Relaxed structures from a DFT study of the aqueous equilibrium [Ni(H2O)6]²⁺ + CH3S⁻ ⇌ [Ni(CH3S)(H2O)5]⁺ + H2O; ligand, in any protonation state: methanethiolate

They can include metastable forms and fragments. Learned potentials proposed many of the starting structures.

A dissolved species (1 C, 13 H, 1 Ni, 5 O and 1 S atoms, charge +1, triplet), relaxed in B3LYP-D4 in a continuum of water:
21
pbc="F F F"
Ni -0.365 -0.115 0.331
C 1.782 1.416 -1.707
S 0.732 1.884 -0.279
H 2.245 2.323 -2.123
H 2.584 0.726 -1.408
H 1.187 0.939 -2.5
O 0.902 -0.326 2.024
O -1.456 -1.865 0.952
O 0.815 -1.501 -0.755
O -1.678 -0.008 -1.327
O -1.77 0.935 1.546
H 1.4 -1.16 2.063
H 1.568 0.368 1.865
H -0.909 -2.667 0.934
H -1.795 -1.809 1.86
H 0.662 -1.436 -1.712
H 1.771 -1.364 -0.648
H -2.611 -0.161 -1.106
H -1.634 0.909 -1.648
H -1.435 1.102 2.443
H -1.996 1.811 1.195

A dissolved species (1 C, 11 H, 1 Ni, 4 O and 1 S atoms, charge +1, triplet), relaxed in B3LYP-D4 in a continuum of water:
18
pbc="F F F"
Ni -0.246 -0.114 0.309
C 1.519 -1.169 -2.273
S 0.488 -1.831 -0.913
H 0.94 -0.487 -2.912
H 2.392 -0.631 -1.878
H 1.872 -2.009 -2.889
O -2.03 0.993 0.249
O 0.7 1.454 -0.748
O -1.304 -1.384 1.665
O 0.419 0.92 2.014
H -0.746 -2.027 2.131
H -2.572 0.923 1.052
H 1.386 0.977 2.087
H 0.46 2.331 -0.407
H -2.007 -1.913 1.254
H -1.904 1.946 0.107
H 0.121 0.529 2.852
H 0.514 1.491 -1.7

A dissolved species (1 C, 13 H, 1 Ni, 5 O and 1 S atoms, charge +1, triplet), relaxed in B3LYP-D4 in a continuum of water:
21
pbc="F F F"
Ni -0.277 0.18 -0.428
C 2.133 -0.261 1.856
S 1.852 0.798 0.387
H 1.359 -0.101 2.624
H 3.106 -0.005 2.302
H 2.155 -1.328 1.588
O -0.766 -1.333 0.974
O 0.56 -1.204 -1.799
O -1.212 1.647 0.792
O -2.196 -0.345 -1.253
O -0.198 1.635 -1.986
H -1.8 1.277 1.471
H -0.199 2.549 -1.657
H -0.083 -1.513 1.64
H 0.248 -2.117 -1.688
H -2.917 -0.333 -0.602
H 0.589 1.571 -2.551
H -0.453 2.014 1.281
H 1.505 -1.224 -1.566
H -0.939 -2.191 0.553
H -2.468 0.282 -1.942

A dissolved species (1 C, 11 H, 1 Ni, 4 O and 1 S atoms, charge +1, triplet), relaxed in B3LYP-D4 in a continuum of water:
18
pbc="F F F"
Ni 0.106 0.446 -0.054
C 0.278 -2.558 -1.424
S 0.611 -0.804 -1.83
H 0.856 -2.875 -0.546
H -0.791 -2.72 -1.226
H 0.571 -3.179 -2.283
O -1.595 1.569 0.453
O 0.771 2.234 -1.017
O -0.521 -1.098 1.255
O 1.071 1.208 1.65
H -1.139 -1.743 0.875
H -2.43 1.092 0.318
H 1.659 1.954 1.447
H 0.046 2.696 -1.47
H -0.975 -0.747 2.04
H -1.606 1.838 1.386
H 1.626 0.561 2.116
H 1.462 2.127 -1.691

A dissolved species with 12 outer waters (1 C, 37 H, 1 Ni, 17 O and 1 S atoms, charge +1, triplet), relaxed in B3LYP-D4 in a continuum of water:
57
pbc="F F F"
Ni 0.21 -0.626 0.111
C 2.965 -0.723 2.163
S 2.392 0.237 0.715
H 2.214 -0.686 2.965
H 3.904 -0.289 2.535
H 3.14 -1.773 1.893
O 0.395 -2.405 1.244
O 0.907 -1.713 -1.6
O -0.771 0.334 1.704
O -1.738 -1.458 -0.448
O -0.146 1.077 -1.11
H -1.664 0.668 1.436
H -0.246 1.92 -0.602
H -0.244 -2.433 2.005
H 0.476 -2.599 -1.573
H -2.34 -1.548 0.328
H 0.547 1.273 -1.804
H -0.282 1.111 2.047
H 1.882 -1.884 -1.549
H 0.147 -3.159 0.68
H -2.21 -0.845 -1.056
O 0.944 2.471 2.304
H 1.363 2.832 3.1
H 1.622 1.898 1.853
O 3.593 -1.907 -1.294
H 4.063 -1.536 -2.057
H 3.463 -1.141 -0.683
O 1.647 1.628 -3.01
H 1.543 0.807 -3.544
H 2.551 1.594 -2.623
O -1.436 -2.53 3.242
H -1.22 -1.946 3.984
H -2.21 -2.109 2.8
O -0.469 3.463 0.241
H 0.101 3.276 1.028
H -0.046 4.203 -0.221
O 1.06 -0.799 -4.213
H 0.886 -1.175 -3.319
H 0.193 -0.755 -4.643
O -0.654 -3.888 -1.031
H -1.333 -3.182 -0.952
H -1.033 -4.582 -1.591
O -3.463 -1.457 1.718
H -4.339 -1.866 1.648
H -3.598 -0.489 1.601
O -2.737 0.706 -1.781
H -3.076 0.912 -2.665
H -1.786 0.973 -1.762
O -3.002 3.86 1.247
H -2.075 3.822 0.909
H -2.928 4.188 2.156
O -3.282 1.154 0.933
H -3.24 1.082 -0.045
H -3.29 2.123 1.125
O 4.091 1.645 -1.659
H 4.777 1.066 -2.026
H 3.782 1.182 -0.849
